Relaxed structures from a DFT study of the 180° domain wall on (21-30) in wurtzite Zn0.667Mg0.333O

They can include metastable forms and reference structures, such as a clean host or a free molecule. Learned potentials proposed many of the starting structures, and made any amorphous part.

The alloy with the wall at one place (Mg36O108Zn72), relaxed in r2SCAN+rVV10:
216
Lattice="10.3142 0 -0.0037 0 8.5691 0.001 -0.0106 3.0529 28.7617" pbc="T T T"
O 2.866 0.233 0.394
Mg 4.858 0.233 0.393
O 7.947 0.243 0.389
Zn 9.989 0.27 0.394
Mg 2.284 2.039 0.744
O 5.357 2.076 0.737
O 0.288 2.066 0.763
Zn 7.397 2.066 0.761
O 2.802 5.759 1.47
Zn 4.838 5.774 1.468
O 7.999 5.752 1.459
Zn 10.029 5.756 1.491
O 0.24 7.611 1.812
Zn 2.226 7.586 1.772
O 5.454 7.589 1.8
Mg 7.413 7.574 1.804
O 2.819 2.705 2.503
Zn 4.799 2.684 2.506
O 8.014 2.692 2.499
Mg 9.98 2.711 2.488
O 0.289 4.522 2.88
Mg 2.255 4.543 2.869
O 5.403 4.527 2.866
Zn 7.385 4.526 2.852
O 2.824 8.203 3.563
Zn 4.802 8.191 3.558
O 8.026 8.199 3.558
Mg 9.993 8.223 3.593
O 0.254 1.489 3.91
Zn 2.236 1.477 3.929
O 5.419 1.46 3.916
Zn 7.399 1.459 3.92
O 2.818 5.129 4.647
Zn 4.791 5.143 4.643
O 8.012 5.127 4.624
Mg 9.98 5.142 4.625
O 0.261 6.973 4.975
Zn 2.24 6.977 4.991
O 5.419 6.974 4.977
Zn 7.402 6.967 4.962
O 2.835 2.079 5.699
Zn 4.81 2.057 5.689
O 7.987 2.092 5.685
Zn 9.97 2.103 5.674
O 0.27 3.934 6.05
O 5.408 3.91 6.045
Mg 7.375 3.923 6.03
Mg 2.24 3.907 6.059
Zn 4.823 7.597 6.747
O 8 7.574 6.738
Zn 9.983 7.569 6.745
O 2.844 7.592 6.758
Mg 7.417 0.838 7.073
O 0.236 0.858 7.101
Zn 2.214 0.853 7.107
O 5.45 0.853 7.102
O 2.823 4.523 7.819
Zn 4.804 4.529 7.819
O 8.008 4.522 7.79
Mg 9.976 4.524 7.81
O 0.258 6.355 8.172
Zn 2.235 6.365 8.169
O 5.414 6.367 8.17
Zn 7.396 6.357 8.164
Mg 4.822 1.466 8.849
O 7.979 1.466 8.845
O 2.855 1.471 8.864
Zn 9.959 1.478 8.879
O 0.254 3.309 9.227
Zn 2.23 3.302 9.248
O 5.405 3.297 9.224
Zn 7.385 3.309 9.21
O 2.825 6.973 9.946
Zn 4.809 6.98 9.95
O 8.018 6.979 9.926
Mg 9.984 6.993 9.919
O 0.263 8.817 10.277
Zn 2.236 8.823 10.276
O 5.409 8.822 10.27
Zn 7.388 8.814 10.27
O 2.858 3.91 11.006
Mg 4.82 3.936 10.977
O 7.969 3.922 10.986
Zn 9.951 3.896 10.995
Zn 2.21 5.729 11.347
O 0.234 5.751 11.334
O 5.435 5.751 11.344
Mg 7.401 5.768 11.332
O 2.839 9.427 12.048
O 7.987 9.428 12.041
Zn 9.963 9.446 12.029
Zn 4.818 9.411 12.056
O 0.287 2.691 12.404
Mg 2.245 2.685 12.403
O 5.386 2.7 12.396
Zn 7.371 2.687 12.409
O 2.827 6.355 13.121
Zn 4.806 6.37 13.111
O 7.981 6.363 13.099
Zn 9.959 6.36 13.117
Zn 2.241 8.193 13.425
O 5.432 8.189 13.438
Mg 7.435 8.191 13.445
O 0.203 8.207 13.453
Mg 9.979 3.306 14.136
O 2.798 3.313 14.165
Zn 4.837 3.345 14.157
O 7.984 3.308 14.154
O 0.187 5.129 14.532
Zn 2.235 5.129 14.528
Mg 7.434 5.131 14.502
O 5.436 5.15 14.515
Zn 0.278 8.85 15.32
O 2.314 8.813 15.291
Zn 5.449 8.805 15.303
O 7.481 8.804 15.299
Zn 2.886 2.054 15.676
O 4.928 2.076 15.663
Mg 8.009 2.054 15.66
O 10.01 2.085 15.667
Mg 0.263 5.76 16.381
O 2.264 5.768 16.381
Zn 5.485 5.775 16.382
O 7.527 5.755 16.364
Mg 2.89 7.579 16.68
O 4.853 7.589 16.706
Zn 8.069 7.608 16.718
O 10.054 7.602 16.723
Mg 0.31 2.686 17.413
O 2.281 2.695 17.416
Zn 5.492 2.712 17.434
O 7.469 2.697 17.422
Zn 2.898 4.534 17.755
O 4.877 4.544 17.767
Zn 8.078 4.529 17.791
O 10.056 4.522 17.786
Zn 0.347 8.222 18.502
O 2.333 8.205 18.462
Mg 5.474 8.214 18.458
O 7.436 8.204 18.486
O 4.886 10.044 18.833
Zn 8.07 10.029 18.834
Zn 2.912 10.053 18.838
O 10.047 10.05 18.843
O 2.292 5.144 19.535
Zn 5.495 5.146 19.541
Mg 0.323 5.152 19.55
O 7.475 5.161 19.553
Zn 2.926 6.974 19.881
O 4.909 6.993 19.883
Mg 8.065 7.003 19.896
O 10.029 6.981 19.889
Mg 0.304 10.643 20.62
O 7.476 10.643 20.613
O 2.272 10.657 20.593
Zn 5.493 10.653 20.602
Zn 2.911 3.915 20.941
O 10.041 3.913 20.941
O 4.887 3.922 20.952
Zn 8.063 3.918 20.959
Zn 0.343 7.591 21.652
O 2.326 7.582 21.659
Mg 5.471 7.585 21.664
O 7.437 7.589 21.656
Zn 2.914 9.438 21.986
O 4.89 9.422 22.01
Zn 8.064 9.41 22.046
O 10.039 9.42 22.024
Zn 0.316 4.522 22.708
O 2.296 4.533 22.707
Zn 5.476 4.544 22.733
O 7.457 4.538 22.724
Mg 2.891 6.354 23.085
O 4.857 6.378 23.075
Zn 8.072 6.377 23.064
O 10.053 6.368 23.074
Zn 0.335 10.04 23.79
O 2.316 10.03 23.773
Mg 5.465 10.046 23.772
O 7.435 10.045 23.795
Zn 2.902 3.306 24.105
O 4.879 3.308 24.133
Zn 8.066 3.309 24.134
O 10.039 3.308 24.136
Mg 0.307 6.973 24.85
O 2.27 6.989 24.827
Zn 5.484 6.998 24.84
O 7.475 6.985 24.842
Mg 2.897 8.807 25.188
O 4.864 8.835 25.194
Zn 8.077 8.83 25.201
O 10.051 8.811 25.201
Zn 0.332 3.919 25.911
O 2.31 3.929 25.89
Mg 5.452 3.943 25.893
O 7.422 3.928 25.889
Zn 2.903 5.783 26.245
Zn 8.051 5.746 26.274
O 4.883 5.773 26.258
O 10.027 5.752 26.256
O 2.307 9.428 26.948
Mg 5.47 9.434 26.971
O 7.439 9.419 26.97
Zn 0.329 9.452 26.974
Zn 2.887 11.255 27.282
O 4.922 11.27 27.291
Zn 8.007 11.262 27.273
O 10.034 11.268 27.298
Zn 0.311 6.365 28.003
O 2.353 6.374 28.025
Mg 5.423 6.415 28.023
O 7.424 6.388 28.011
Mg 2.844 8.218 28.378
O 4.839 8.226 28.358
Zn 8.054 8.186 28.359
O 10.094 8.198 28.376

The alloy with the wall at one place (Mg36O108Zn72), relaxed in r2SCAN+rVV10:
216
Lattice="10.3142 0 -0.002 0 8.5691 0.0011 -0.0058 3.053 28.7629" pbc="T T T"
O 7.962 0.238 0.381
O 2.821 0.251 0.38
Zn 4.85 0.269 0.398
Zn 9.999 0.251 0.398
O 0.201 2.085 0.743
Zn 2.247 2.063 0.734
O 5.432 2.078 0.763
Mg 7.426 2.054 0.766
O 2.807 5.77 1.444
Zn 4.846 5.759 1.475
O 7.987 5.758 1.47
Mg 9.99 5.777 1.467
O 0.283 7.597 1.8
Mg 2.243 7.604 1.786
O 5.399 7.597 1.802
Zn 7.388 7.585 1.782
O 2.819 2.694 2.496
Zn 4.798 2.707 2.504
O 8.026 2.702 2.506
Mg 9.993 2.696 2.512
Zn 2.225 4.539 2.846
O 0.25 4.536 2.859
O 5.418 4.533 2.873
Zn 7.402 4.529 2.876
O 2.863 8.203 3.548
Mg 4.828 8.211 3.572
O 7.974 8.212 3.568
Zn 9.956 8.232 3.554
O 0.257 1.485 3.937
Zn 2.23 1.452 3.922
O 5.413 1.478 3.914
Zn 7.392 1.498 3.921
Mg 10.003 5.143 4.633
O 2.816 5.16 4.626
Zn 4.797 5.169 4.634
O 8.034 5.151 4.634
O 0.238 6.993 4.978
Zn 2.219 7.022 4.98
O 5.44 6.993 4.973
Mg 7.405 6.968 4.972
O 2.832 2.078 5.687
Zn 4.817 2.095 5.68
O 8.024 2.087 5.691
Mg 9.992 2.069 5.712
O 0.26 3.909 6.038
Zn 2.237 3.917 6.046
O 5.42 3.931 6.033
Zn 7.398 3.921 6.024
O 2.859 7.586 6.75
Mg 4.825 7.593 6.727
O 7.977 7.588 6.744
Zn 9.961 7.588 6.764
O 0.261 0.853 7.124
Zn 2.239 0.85 7.117
O 5.411 0.857 7.088
Zn 7.386 0.866 7.089
O 2.845 4.533 7.804
Zn 4.825 4.528 7.812
O 7.995 4.543 7.801
Zn 9.976 4.539 7.797
O 0.278 6.368 8.169
Mg 2.243 6.359 8.15
O 5.393 6.382 8.161
Zn 7.372 6.373 8.173
Mg 4.833 1.486 8.842
O 2.865 1.471 8.874
O 7.979 1.469 8.871
Zn 9.961 1.465 8.893
O 0.254 3.31 9.222
Zn 2.231 3.301 9.208
O 5.418 3.31 9.223
Zn 7.392 3.318 9.207
O 2.805 6.992 9.917
Zn 4.79 6.988 9.94
O 8.009 6.986 9.926
Mg 9.972 6.983 9.921
O 0.274 8.806 10.288
Mg 2.241 8.836 10.286
O 5.382 8.837 10.282
Zn 7.354 8.802 10.274
O 2.856 3.93 10.974
Mg 4.826 3.941 10.978
O 7.993 3.932 10.982
Zn 9.975 3.926 10.998
O 0.257 5.764 11.336
Zn 7.375 5.77 11.33
Zn 2.241 5.761 11.365
O 5.406 5.768 11.351
O 2.865 9.421 12.044
O 7.972 9.429 12.047
Zn 9.952 9.43 12.044
Mg 4.831 9.456 12.069
O 0.243 2.685 12.383
Zn 2.28 2.679 12.358
O 5.379 2.718 12.381
Zn 7.407 2.704 12.373
O 2.844 6.395 13.109
Mg 4.847 6.398 13.111
O 7.957 6.372 13.102
Zn 9.998 6.393 13.085
O 0.257 8.211 13.45
Mg 2.256 8.214 13.449
O 5.377 8.221 13.468
Zn 7.413 8.195 13.461
Zn 0.311 3.296 14.245
O 2.349 3.294 14.23
Mg 5.45 3.319 14.242
O 7.445 3.295 14.252
Mg 2.869 5.123 14.606
O 4.869 5.127 14.598
Zn 8.046 5.094 14.595
O 10.083 5.13 14.591
Zn 0.297 8.839 15.322
O 2.33 8.805 15.313
Zn 5.452 8.81 15.343
O 7.484 8.824 15.312
Zn 2.912 2.061 15.647
Mg 8.062 2.077 15.632
O 4.897 2.085 15.652
O 10.022 2.096 15.661
Zn 5.497 5.749 16.332
O 2.276 5.768 16.349
O 7.479 5.75 16.352
Mg 0.311 5.762 16.356
Mg 2.897 7.591 16.723
O 4.864 7.573 16.724
Zn 8.077 7.594 16.691
O 10.059 7.595 16.717
Mg 0.323 2.705 17.432
O 2.288 2.694 17.414
Zn 5.495 2.693 17.429
O 7.477 2.689 17.405
Zn 2.9 4.532 17.754
O 4.881 4.53 17.761
Zn 8.065 4.526 17.791
O 10.044 4.536 17.763
Mg 0.317 8.208 18.493
O 2.285 8.184 18.487
Zn 5.512 8.193 18.475
O 7.485 8.191 18.477
Zn 2.899 10.022 18.816
O 4.879 10.024 18.823
Zn 8.064 10.038 18.834
O 10.045 10.042 18.825
Zn 0.329 5.146 19.541
Zn 5.49 5.134 19.524
O 2.311 5.155 19.532
O 7.466 5.135 19.551
Mg 2.921 6.986 19.9
O 4.89 6.977 19.898
Mg 8.058 6.964 19.887
O 10.026 6.985 19.895
Zn 0.319 10.649 20.606
O 2.302 10.639 20.594
Zn 5.478 10.634 20.59
O 7.457 10.646 20.598
Zn 2.908 3.905 20.923
O 4.89 3.908 20.943
Mg 8.058 3.904 20.952
O 10.024 3.919 20.953
O 2.277 7.588 21.648
Mg 0.309 7.584 21.662
Zn 5.503 7.585 21.672
O 7.482 7.576 21.658
Zn 2.904 9.416 22.019
O 4.881 9.421 22.02
Zn 8.062 9.424 22.01
O 10.044 9.419 22.02
Zn 0.341 4.531 22.721
O 2.322 4.528 22.707
Mg 5.459 4.53 22.707
O 7.425 4.526 22.697
Zn 8.059 6.343 23.098
Zn 2.905 6.385 23.059
O 4.883 6.36 23.077
O 10.038 6.364 23.071
Mg 0.311 10.042 23.784
O 2.277 10.035 23.779
O 7.474 10.038 23.787
Zn 5.493 10.051 23.786
Zn 2.905 3.29 24.128
O 4.878 3.313 24.124
Zn 8.054 3.33 24.115
O 10.032 3.304 24.119
Zn 0.335 6.985 24.835
O 2.32 6.972 24.845
Mg 5.465 6.974 24.838
O 7.428 6.981 24.843
Zn 2.912 8.821 25.182
O 4.889 8.811 25.191
Mg 8.053 8.8 25.195
O 10.019 8.815 25.182
Zn 0.312 3.909 25.895
O 2.293 3.916 25.892
Zn 5.476 3.927 25.895
O 7.451 3.92 25.892
O 4.848 5.759 26.249
Zn 8.065 5.751 26.239
O 10.047 5.753 26.244
Mg 2.887 5.74 26.263
Zn 0.306 9.411 26.975
O 2.293 9.414 26.962
Zn 5.485 9.436 26.962
O 7.458 9.424 26.952
Zn 2.865 11.248 27.277
O 4.907 11.265 27.301
Mg 8.019 11.254 27.29
O 10.02 11.25 27.286
Mg 0.269 6.398 28.006
O 2.265 6.38 27.99
Zn 5.472 6.363 27.987
O 7.511 6.358 28.02
Zn 2.882 8.172 28.357
O 4.924 8.191 28.373
Mg 7.994 8.203 28.366
O 9.998 8.204 28.374

The alloy with the wall at one place (Mg36O108Zn72), relaxed in r2SCAN+rVV10:
216
Lattice="10.3142 0 0 0 8.5691 0 -0.0112 3.0566 28.7625" pbc="T T T"
O 7.963 0.238 0.381
O 2.823 0.252 0.379
Zn 4.851 0.27 0.397
Zn 10.001 0.251 0.399
O 0.202 2.085 0.743
Zn 2.249 2.063 0.733
O 5.434 2.078 0.763
Mg 7.428 2.054 0.767
O 2.809 5.77 1.446
Zn 4.848 5.759 1.477
O 7.988 5.758 1.473
Mg 9.991 5.777 1.47
O 0.284 7.598 1.799
Mg 2.244 7.605 1.784
O 5.401 7.597 1.802
Zn 7.39 7.586 1.782
O 2.821 2.695 2.494
Zn 4.8 2.707 2.503
O 8.027 2.702 2.507
Mg 9.994 2.697 2.513
Zn 2.227 4.539 2.848
O 0.251 4.536 2.861
O 5.419 4.533 2.875
Zn 7.403 4.529 2.879
O 2.865 8.204 3.546
Mg 4.829 8.211 3.571
O 7.975 8.213 3.568
Zn 9.957 8.233 3.555
O 0.258 1.486 3.936
Zn 2.231 1.453 3.92
O 5.415 1.479 3.914
Zn 7.393 1.499 3.922
Mg 10.004 5.142 4.637
O 2.818 5.159 4.628
Zn 4.799 5.169 4.638
O 8.035 5.15 4.638
O 0.239 6.993 4.976
Zn 2.22 7.021 4.976
O 5.442 6.993 4.972
Mg 7.407 6.969 4.972
O 2.834 2.08 5.685
Zn 4.818 2.097 5.68
O 8.025 2.088 5.692
Mg 9.993 2.071 5.713
O 0.261 3.91 6.042
Zn 2.238 3.918 6.049
O 5.42 3.932 6.039
Zn 7.399 3.922 6.03
O 2.861 7.587 6.744
Mg 4.827 7.594 6.726
O 7.978 7.589 6.743
Zn 9.961 7.587 6.764
Zn 2.241 0.85 7.112
O 0.263 0.852 7.119
O 5.412 0.858 7.087
Zn 7.386 0.867 7.089
O 2.845 4.533 7.809
Zn 4.826 4.528 7.82
O 7.997 4.541 7.809
Zn 9.979 4.54 7.806
Mg 2.244 6.362 8.142
O 0.279 6.371 8.169
O 5.394 6.383 8.158
Zn 7.37 6.372 8.169
Mg 4.834 1.487 8.841
O 2.866 1.468 8.868
O 7.981 1.468 8.87
Zn 9.961 1.47 8.884
O 0.255 3.307 9.228
Zn 2.233 3.294 9.209
O 5.418 3.308 9.232
Zn 7.39 3.314 9.214
O 2.81 6.999 9.908
Zn 4.799 6.987 9.945
O 8.012 6.988 9.924
Mg 9.972 6.984 9.926
O 0.278 8.807 10.28
Mg 2.242 8.838 10.288
O 5.391 8.837 10.276
Zn 7.362 8.805 10.281
O 2.863 3.922 10.975
Mg 4.83 3.944 10.992
O 7.992 3.926 10.992
Zn 9.976 3.933 11.007
Zn 2.276 5.75 11.312
O 0.24 5.761 11.319
O 5.386 5.77 11.342
Zn 7.411 5.764 11.309
O 2.859 9.445 12.021
O 7.952 9.43 12.046
Zn 9.988 9.461 12.008
Mg 4.863 9.463 12.054
O 0.248 2.696 12.397
Zn 2.286 2.683 12.376
O 5.387 2.721 12.396
Zn 7.416 2.697 12.395
Zn 0.314 6.361 13.18
O 2.353 6.367 13.179
Mg 5.46 6.391 13.203
O 7.457 6.365 13.188
Mg 2.861 8.208 13.533
O 4.867 8.197 13.544
O 10.09 8.2 13.529
Zn 8.057 8.162 13.559
O 2.352 3.299 14.247
Zn 0.317 3.288 14.268
Mg 5.455 3.32 14.256
O 7.452 3.305 14.265
Mg 2.899 5.134 14.59
O 4.862 5.143 14.578
Zn 8.083 5.12 14.556
O 10.063 5.135 14.588
Zn 0.338 8.836 15.3
O 2.312 8.805 15.305
Zn 5.483 8.795 15.292
O 7.465 8.818 15.293
Mg 8.059 2.079 15.639
Zn 2.922 2.065 15.661
O 4.904 2.075 15.655
O 10.02 2.09 15.672
O 7.485 5.75 16.343
O 2.282 5.766 16.344
Zn 5.502 5.751 16.336
Mg 0.315 5.762 16.361
Mg 2.9 7.59 16.728
O 4.869 7.577 16.715
Zn 8.081 7.592 16.696
O 10.062 7.597 16.717
Mg 0.322 2.7 17.438
O 2.288 2.689 17.421
Zn 5.496 2.684 17.431
O 7.478 2.685 17.412
Zn 2.9 4.532 17.751
O 4.883 4.526 17.754
Zn 8.064 4.528 17.781
O 10.046 4.533 17.764
Mg 0.316 8.207 18.492
O 2.286 8.183 18.487
Zn 5.511 8.191 18.465
O 7.486 8.192 18.475
Zn 2.901 10.02 18.825
O 4.88 10.021 18.828
Zn 8.066 10.038 18.841
O 10.046 10.039 18.835
Zn 0.329 5.145 19.541
Zn 5.491 5.132 19.519
O 7.467 5.134 19.546
O 2.312 5.154 19.53
Mg 2.922 6.984 19.9
O 4.891 6.976 19.894
Mg 8.057 6.963 19.885
O 10.026 6.984 19.896
Zn 0.319 10.649 20.611
O 2.303 10.639 20.6
Zn 5.479 10.633 20.594
O 7.457 10.646 20.603
Zn 2.909 3.906 20.923
O 4.89 3.909 20.941
Mg 8.058 3.905 20.95
O 10.024 3.92 20.955
O 2.278 7.587 21.647
Mg 0.31 7.583 21.661
Zn 5.504 7.584 21.669
O 7.483 7.575 21.657
Zn 2.905 9.414 22.023
O 4.882 9.419 22.022
Zn 8.063 9.422 22.013
O 10.044 9.417 22.026
Zn 0.341 4.531 22.721
O 2.322 4.528 22.707
Mg 5.459 4.53 22.705
O 7.426 4.526 22.696
Zn 8.059 6.343 23.098
Zn 2.906 6.385 23.059
O 4.884 6.36 23.076
O 10.038 6.364 23.074
Mg 0.312 10.042 23.786
O 2.277 10.034 23.781
O 7.475 10.037 23.789
Zn 5.494 10.05 23.787
Zn 2.906 3.29 24.128
O 4.879 3.313 24.123
Zn 8.055 3.33 24.114
O 10.033 3.304 24.122
Zn 0.336 6.984 24.835
O 2.321 6.972 24.845
Mg 5.466 6.974 24.837
O 7.428 6.981 24.843
Zn 2.913 8.821 25.184
O 4.89 8.81 25.192
Mg 8.054 8.8 25.197
O 10.02 8.814 25.187
Zn 0.313 3.909 25.895
O 2.294 3.916 25.892
Zn 5.478 3.927 25.894
O 7.452 3.92 25.892
O 4.849 5.758 26.249
Zn 8.066 5.751 26.239
O 10.048 5.753 26.247
Mg 2.888 5.74 26.263
Zn 0.307 9.411 26.977
O 2.294 9.414 26.964
Zn 5.486 9.436 26.963
O 7.459 9.424 26.954
Zn 2.867 11.248 27.277
O 4.908 11.266 27.301
Mg 8.02 11.254 27.29
O 10.021 11.251 27.288
Mg 0.27 6.399 28.006
O 2.265 6.38 27.99
Zn 5.473 6.363 27.987
O 7.513 6.359 28.02
Zn 2.884 8.171 28.359
O 4.926 8.19 28.375
Mg 7.995 8.203 28.368
O 9.999 8.205 28.378

The alloy with the wall at one place (Mg36O108Zn72), relaxed in r2SCAN+rVV10:
216
Lattice="10.3142 0 0 0 8.5691 0 -0.0112 3.0566 28.7625" pbc="T T T"
O 7.965 0.238 0.384
O 2.824 0.251 0.383
Zn 4.853 0.269 0.401
Zn 10.003 0.25 0.403
O 0.204 2.085 0.745
Zn 2.25 2.063 0.735
O 5.436 2.078 0.765
Mg 7.43 2.054 0.768
O 2.811 5.77 1.448
Zn 4.849 5.759 1.478
O 7.991 5.758 1.473
Mg 9.994 5.777 1.472
O 0.286 7.597 1.803
Mg 2.246 7.604 1.79
O 5.403 7.596 1.805
Zn 7.392 7.585 1.785
O 2.823 2.694 2.497
Zn 4.802 2.707 2.505
O 8.03 2.702 2.507
Mg 9.997 2.697 2.516
O 0.254 4.536 2.863
Zn 2.229 4.538 2.851
O 5.421 4.533 2.876
Zn 7.406 4.529 2.879
O 2.867 8.204 3.552
Mg 4.832 8.211 3.575
O 7.978 8.212 3.57
Zn 9.96 8.232 3.559
O 0.261 1.486 3.938
Zn 2.234 1.453 3.924
O 5.417 1.478 3.915
Zn 7.396 1.499 3.921
Mg 10.008 5.143 4.638
O 2.82 5.159 4.631
Zn 4.801 5.169 4.637
O 8.039 5.151 4.636
O 0.242 6.993 4.981
Zn 2.223 7.022 4.985
O 5.444 6.992 4.976
Mg 7.41 6.968 4.974
O 2.836 2.08 5.689
Zn 4.82 2.096 5.679
O 8.029 2.088 5.69
Mg 9.997 2.071 5.715
O 0.265 3.91 6.043
O 5.423 3.931 6.037
Zn 7.402 3.922 6.026
Zn 2.241 3.918 6.054
Mg 4.83 7.592 6.73
O 7.981 7.588 6.745
O 2.863 7.586 6.755
Zn 9.965 7.587 6.771
O 0.265 0.853 7.123
Zn 2.243 0.851 7.118
O 5.415 0.857 7.085
Zn 7.39 0.866 7.085
O 2.848 4.534 7.814
Zn 4.828 4.529 7.815
O 8.001 4.544 7.802
Zn 9.982 4.541 7.805
O 0.282 6.37 8.177
Mg 2.247 6.362 8.158
O 5.397 6.383 8.166
Zn 7.376 6.373 8.174
Mg 4.837 1.488 8.837
O 2.87 1.473 8.873
O 7.984 1.472 8.865
Zn 9.965 1.466 8.891
O 0.26 3.307 9.227
Zn 2.238 3.301 9.222
O 5.423 3.309 9.226
Zn 7.398 3.319 9.208
O 2.809 6.995 9.928
Zn 4.796 6.987 9.946
O 8.013 6.987 9.928
Mg 9.977 6.983 9.933
O 0.278 8.81 10.287
Mg 2.244 8.844 10.288
O 5.387 8.839 10.276
Zn 7.361 8.806 10.267
O 2.856 3.922 10.991
Mg 4.827 3.94 10.976
O 7.997 3.932 10.98
Zn 9.98 3.926 10.999
O 0.26 5.762 11.344
Zn 7.375 5.768 11.324
Zn 2.242 5.757 11.362
O 5.404 5.768 11.359
O 2.865 9.427 12.047
O 7.979 9.432 12.036
Zn 9.958 9.425 12.045
Mg 4.832 9.451 12.058
O 0.266 2.688 12.408
Zn 2.253 2.687 12.417
O 5.404 2.716 12.391
Zn 7.375 2.706 12.386
O 2.855 6.376 13.134
Mg 4.821 6.387 13.13
O 7.991 6.371 13.102
Zn 9.972 6.365 13.122
O 0.259 8.201 13.442
Mg 2.258 8.211 13.441
Zn 7.412 8.201 13.44
O 5.375 8.215 13.453
Zn 9.972 3.326 14.146
O 2.879 3.319 14.162
Mg 4.879 3.321 14.17
O 7.927 3.306 14.16
O 0.253 5.129 14.512
Mg 2.255 5.118 14.505
Zn 7.418 5.14 14.499
O 5.385 5.157 14.527
Zn 0.29 8.85 15.305
O 2.333 8.811 15.303
Zn 5.452 8.797 15.329
O 7.48 8.805 15.299
Zn 2.903 2.05 15.667
O 4.955 2.071 15.671
Mg 8.012 2.056 15.663
O 10.006 2.082 15.678
O 7.521 5.749 16.37
Mg 0.273 5.76 16.371
O 2.277 5.766 16.361
Zn 5.481 5.76 16.392
Mg 2.89 7.583 16.711
O 4.857 7.576 16.727
Zn 8.084 7.593 16.688
O 10.065 7.601 16.712
Mg 0.321 2.698 17.423
O 2.288 2.689 17.41
Zn 5.494 2.691 17.442
O 7.472 2.689 17.428
Zn 2.89 4.535 17.746
O 4.874 4.526 17.772
Zn 8.069 4.521 17.797
O 10.047 4.525 17.774
Mg 0.322 8.208 18.489
O 2.289 8.183 18.481
Zn 5.514 8.199 18.477
O 7.486 8.193 18.475
Zn 2.898 10.019 18.821
O 4.876 10.024 18.836
Zn 8.073 10.035 18.847
O 10.052 10.04 18.832
Zn 0.334 5.143 19.546
Zn 5.492 5.133 19.536
O 2.315 5.151 19.535
O 7.466 5.134 19.558
Mg 2.922 6.984 19.895
O 4.892 6.978 19.897
Mg 8.06 6.964 19.885
O 10.029 6.984 19.893
Zn 0.321 10.649 20.609
O 2.304 10.638 20.598
Zn 5.482 10.633 20.599
O 7.459 10.645 20.607
Zn 2.91 3.904 20.926
O 4.892 3.907 20.951
Mg 8.06 3.904 20.958
O 10.026 3.918 20.96
O 2.28 7.586 21.645
Mg 0.312 7.582 21.659
Zn 5.506 7.584 21.673
O 7.485 7.575 21.658
Zn 2.907 9.413 22.022
O 4.883 9.418 22.026
Zn 8.066 9.421 22.017
O 10.047 9.417 22.025
Zn 0.344 4.531 22.725
O 2.325 4.527 22.711
Mg 5.461 4.53 22.713
O 7.428 4.526 22.702
Zn 8.062 6.343 23.1
Zn 2.908 6.385 23.059
O 4.885 6.36 23.079
O 10.041 6.364 23.073
Mg 0.315 10.041 23.787
O 2.28 10.033 23.781
Zn 5.496 10.05 23.791
O 7.478 10.036 23.792
Zn 2.907 3.289 24.132
O 4.88 3.312 24.129
Zn 8.057 3.329 24.119
O 10.036 3.303 24.125
Zn 0.339 6.984 24.836
O 2.324 6.971 24.846
Mg 5.468 6.974 24.84
O 7.431 6.981 24.844
Zn 2.915 8.82 25.186
O 4.892 8.81 25.195
Mg 8.057 8.799 25.199
O 10.023 8.814 25.188
Zn 0.316 3.909 25.898
O 2.296 3.916 25.895
Zn 5.48 3.927 25.899
O 7.454 3.92 25.896
Zn 8.068 5.751 26.241
O 10.051 5.753 26.247
Mg 2.89 5.74 26.265
O 4.851 5.758 26.251
Zn 0.309 9.41 26.979
O 2.296 9.414 26.965
Zn 5.488 9.436 26.966
O 7.462 9.424 26.955
Zn 2.868 11.247 27.281
O 10.023 11.25 27.291
O 4.91 11.265 27.305
Mg 8.022 11.253 27.293
Mg 0.272 6.398 28.008
O 2.268 6.38 27.992
Zn 5.475 6.363 27.989
O 7.514 6.359 28.021
Zn 2.885 8.171 28.361
O 4.927 8.19 28.376
Mg 7.997 8.203 28.369
O 10.002 8.204 28.38
